Relaxed structures: TaTi4C5

One point defect at a time was put into TaTi4C5: C vacancy (next to 2 Ta and 4 Ti); C vacancy (next to 1 Ta and 5 Ti); Ti vacancy. The perfect cell has 30 atoms. Its lattice was held, and the atoms relaxed.

TaTi4C5 (I4/m), relaxed in r2SCAN+rVV10:
{"group": "I4/m", "cell": {"a": 6.877, "c": 4.353}, "sites": [["C", "2b", 0, 0, 0.5], ["C", "8h", 0.1001, 0.3015, 0], ["Ta", "2a", 0, 0, 0], ["Ti", "8h", 0.0992, 0.3014, 0.5]]}

A neutral C vacancy (next to 2 Ta and 4 Ti) in TaTi4C5 (I4/m), 30-atom cell, relaxed in r2SCAN:
{"group": "I4/m", "cell": {"a": 6.889, "c": 13.08}, "sites": [["C", "4e", 0, 0, 0.1681], ["C", "8h", 0.0988, 0.6968, 0], ["C", "16i", 0.0992, 0.7006, 0.3342], ["Ta", "2a", 0, 0, 0], ["Ta", "4e", 0, 0, 0.3248], ["Ti", "8h", 0.1044, 0.6869, 0.5], ["Ti", "16i", 0.1036, 0.6958, 0.166]]}

A neutral C vacancy (next to 2 Ta and 4 Ti) in TaTi4C5 (I4/m), 30-atom cell, relaxed in PBEsol:
{"group": "I4/m", "cell": {"a": 6.838, "c": 12.99}, "sites": [["C", "4e", 0, 0, 0.1682], ["C", "8h", 0.0993, 0.6964, 0], ["C", "16i", 0.0996, 0.6998, 0.3342], ["Ta", "2a", 0, 0, 0], ["Ta", "4e", 0, 0, 0.3259], ["Ti", "8h", 0.1043, 0.6876, 0.5], ["Ti", "16i", 0.1034, 0.6964, 0.166]]}

A neutral C vacancy (next to 2 Ta and 4 Ti) in TaTi4C5 (I4/m), 30-atom cell, relaxed in r2SCAN+rVV10:
{"group": "I4/m", "cell": {"a": 6.877, "c": 13.059}, "sites": [["C", "4e", 0, 0, 0.1682], ["C", "8h", 0.0989, 0.6967, 0], ["C", "16i", 0.0993, 0.7005, 0.3342], ["Ta", "2a", 0, 0, 0], ["Ta", "4e", 0, 0, 0.3252], ["Ti", "8h", 0.1043, 0.6873, 0.5], ["Ti", "16i", 0.1035, 0.696, 0.166]]}

A neutral C vacancy (next to 1 Ta and 5 Ti) in TaTi4C5 (I4/m), 30-atom cell, relaxed in r2SCAN:
29
Lattice="0 6.8888 0 6.8888 0 0 3.4444 -3.4444 -6.5399" pbc="T T T"
C 6.217 -2.086 -4.372
Ti 4.098 -1.386 -4.365
C 8.962 -0.705 -4.369
Ta 6.907 -0.028 -4.366
Ti 2.746 1.398 -4.366
C 7.585 2.088 -4.371
Ti 5.549 2.778 -4.362
C 3.429 3.45 -4.369
C 4.813 0.687 -4.338
Ti 8.258 4.124 -4.241
Ti 4.814 0.679 -2.299
Ti 2.104 -0.667 -2.177
C 6.874 0.006 -2.171
C 2.772 1.358 -2.168
Ti 7.542 2.059 -2.175
C 5.518 2.739 -2.17
Ta 3.462 3.416 -2.174
C 1.368 4.131 -2.202
Ti 6.19 4.842 -2.174
C 4.141 5.532 -2.169
Ti 2.664 1.419 0
C 0.704 2.068 0
Ti 5.564 2.85 0
C 3.457 3.457 0
Ti 1.368 4.128 0
C 6.191 4.804 0
Ti 4.09 5.439 0
C 2.06 6.212 0
Ta 0.077 6.852 0

A neutral C vacancy (next to 1 Ta and 5 Ti) in TaTi4C5 (I4/m), 30-atom cell, relaxed in PBEsol:
29
Lattice="0 6.8384 0 6.8384 0 0 3.4192 -3.4192 -6.4949" pbc="T T T"
C 6.167 -2.075 -4.341
Ti 4.072 -1.375 -4.335
C 8.901 -0.702 -4.339
Ta 6.854 -0.026 -4.337
C 4.773 0.684 -4.311
Ti 2.725 1.386 -4.337
C 7.532 2.076 -4.34
Ti 5.504 2.754 -4.334
C 3.405 3.425 -4.338
Ti 8.199 4.096 -4.217
Ti 4.78 0.676 -2.277
Ti 2.085 -0.665 -2.161
C 6.824 0.006 -2.157
C 2.748 1.344 -2.154
Ti 7.491 2.044 -2.16
C 5.482 2.718 -2.156
Ta 3.435 3.394 -2.158
C 1.354 4.104 -2.184
Ti 6.145 4.805 -2.158
C 4.113 5.495 -2.154
Ti 2.651 1.406 0
C 0.7 2.058 0
Ti 5.52 2.822 0
C 3.43 3.431 0
Ti 1.359 4.099 0
C 6.144 4.765 0
Ti 4.064 5.403 0
C 2.049 6.165 0
Ta 0.069 6.806 0

A neutral C vacancy (next to 1 Ta and 5 Ti) in TaTi4C5 (I4/m), 30-atom cell, relaxed in r2SCAN+rVV10:
29
Lattice="0 6.8771 0 6.8771 0 0 3.4386 -3.4386 -6.5297" pbc="T T T"
C 6.205 -2.083 -4.365
Ti 4.092 -1.383 -4.358
C 8.948 -0.704 -4.363
Ta 6.894 -0.028 -4.36
Ti 2.741 1.394 -4.36
C 7.572 2.085 -4.364
Ti 5.538 2.772 -4.356
C 3.424 3.444 -4.362
C 4.804 0.686 -4.332
Ti 8.244 4.117 -4.238
Ti 4.806 0.679 -2.292
Ti 2.099 -0.667 -2.174
C 6.863 0.005 -2.168
C 2.766 1.355 -2.165
Ti 7.531 2.056 -2.172
C 5.51 2.734 -2.167
Ta 3.455 3.411 -2.17
C 1.365 4.125 -2.198
Ti 6.18 4.833 -2.17
C 4.134 5.523 -2.166
Ti 2.663 1.415 0
C 0.703 2.065 0
Ti 5.553 2.842 0
C 3.451 3.451 0
Ti 1.366 4.121 0
C 6.18 4.795 0
Ti 4.084 5.433 0
C 2.057 6.202 0
Ta 0.074 6.842 0

A neutral Ti vacancy in TaTi4C5 (I4/m), 30-atom cell, relaxed in r2SCAN:
29
Lattice="0 6.8888 0 6.8888 0 0 3.4444 -3.4444 -6.5399" pbc="T T T"
Ti 4.144 -1.384 -4.375
C 8.949 -0.698 -4.37
Ta 6.872 -0.028 -4.384
C 4.817 0.672 -4.372
Ti 2.759 1.368 -4.382
C 7.569 2.093 -4.374
Ti 5.535 2.78 -4.375
C 3.465 3.452 -4.366
Ti 8.238 4.139 -4.382
C 6.202 -2.07 -4.264
C 2.757 1.374 -2.276
Ti 2.09 -0.664 -2.164
C 6.909 0.007 -2.174
Ti 4.794 0.695 -2.158
Ti 7.588 2.061 -2.165
C 5.505 2.747 -2.17
Ta 3.427 3.416 -2.156
C 1.372 4.116 -2.168
Ti 6.204 4.812 -2.158
C 4.125 5.537 -2.166
Ta 0.071 0.018 0
C 4.876 0.676 0
C 0.616 2.091 0
Ti 5.468 2.75 0
C 3.455 3.507 0
Ti 1.374 4.077 0
C 6.2 4.815 0
Ti 4.127 5.583 0
C 2.06 6.135 0

A neutral Ti vacancy in TaTi4C5 (I4/m), 30-atom cell, relaxed in PBEsol:
29
Lattice="0 6.8384 0 6.8384 0 0 3.4192 -3.4192 -6.4949" pbc="T T T"
Ti 2.738 1.359 -4.351
C 6.153 -2.062 -4.252
Ti 4.112 -1.372 -4.34
C 8.892 -0.694 -4.337
Ta 6.824 -0.024 -4.349
C 4.775 0.673 -4.339
C 7.519 2.078 -4.34
Ti 5.49 2.754 -4.34
C 3.435 3.424 -4.334
Ti 8.183 4.108 -4.346
Ti 2.071 -0.665 -2.155
C 6.854 0.005 -2.161
C 2.734 1.357 -2.243
Ti 7.531 2.047 -2.155
C 5.472 2.725 -2.158
C 1.356 4.092 -2.156
C 4.099 5.497 -2.154
Ti 4.764 0.689 -2.149
Ta 3.405 3.395 -2.146
Ti 6.157 4.779 -2.144
Ta 0.065 0.017 0
C 4.822 0.677 0
C 0.628 2.079 0
Ti 5.431 2.732 0
C 3.428 3.47 0
Ti 1.364 4.052 0
C 6.153 4.776 0
Ti 4.099 5.537 0
C 2.054 6.101 0

A neutral Ti vacancy in TaTi4C5 (I4/m), 30-atom cell, relaxed in r2SCAN+rVV10:
29
Lattice="0 6.8771 0 6.8771 0 0 3.4386 -3.4386 -6.5297" pbc="T T T"
Ti 4.137 -1.382 -4.367
C 8.935 -0.697 -4.363
Ta 6.86 -0.028 -4.376
C 4.808 0.672 -4.365
Ti 2.754 1.365 -4.374
C 7.557 2.089 -4.367
Ti 5.525 2.775 -4.368
C 3.458 3.445 -4.359
Ti 8.224 4.132 -4.374
C 6.191 -2.068 -4.262
C 2.752 1.37 -2.268
Ti 2.086 -0.664 -2.162
C 6.897 0.007 -2.17
Ti 4.786 0.694 -2.155
Ti 7.576 2.057 -2.162
C 5.497 2.742 -2.166
Ta 3.421 3.41 -2.153
C 1.369 4.11 -2.164
Ti 6.193 4.804 -2.155
C 4.119 5.528 -2.163
Ta 0.071 0.018 0
C 4.864 0.676 0
C 0.62 2.088 0
Ti 5.458 2.746 0
C 3.449 3.498 0
Ti 1.372 4.07 0
C 6.189 4.806 0
Ti 4.121 5.574 0
C 2.059 6.127 0
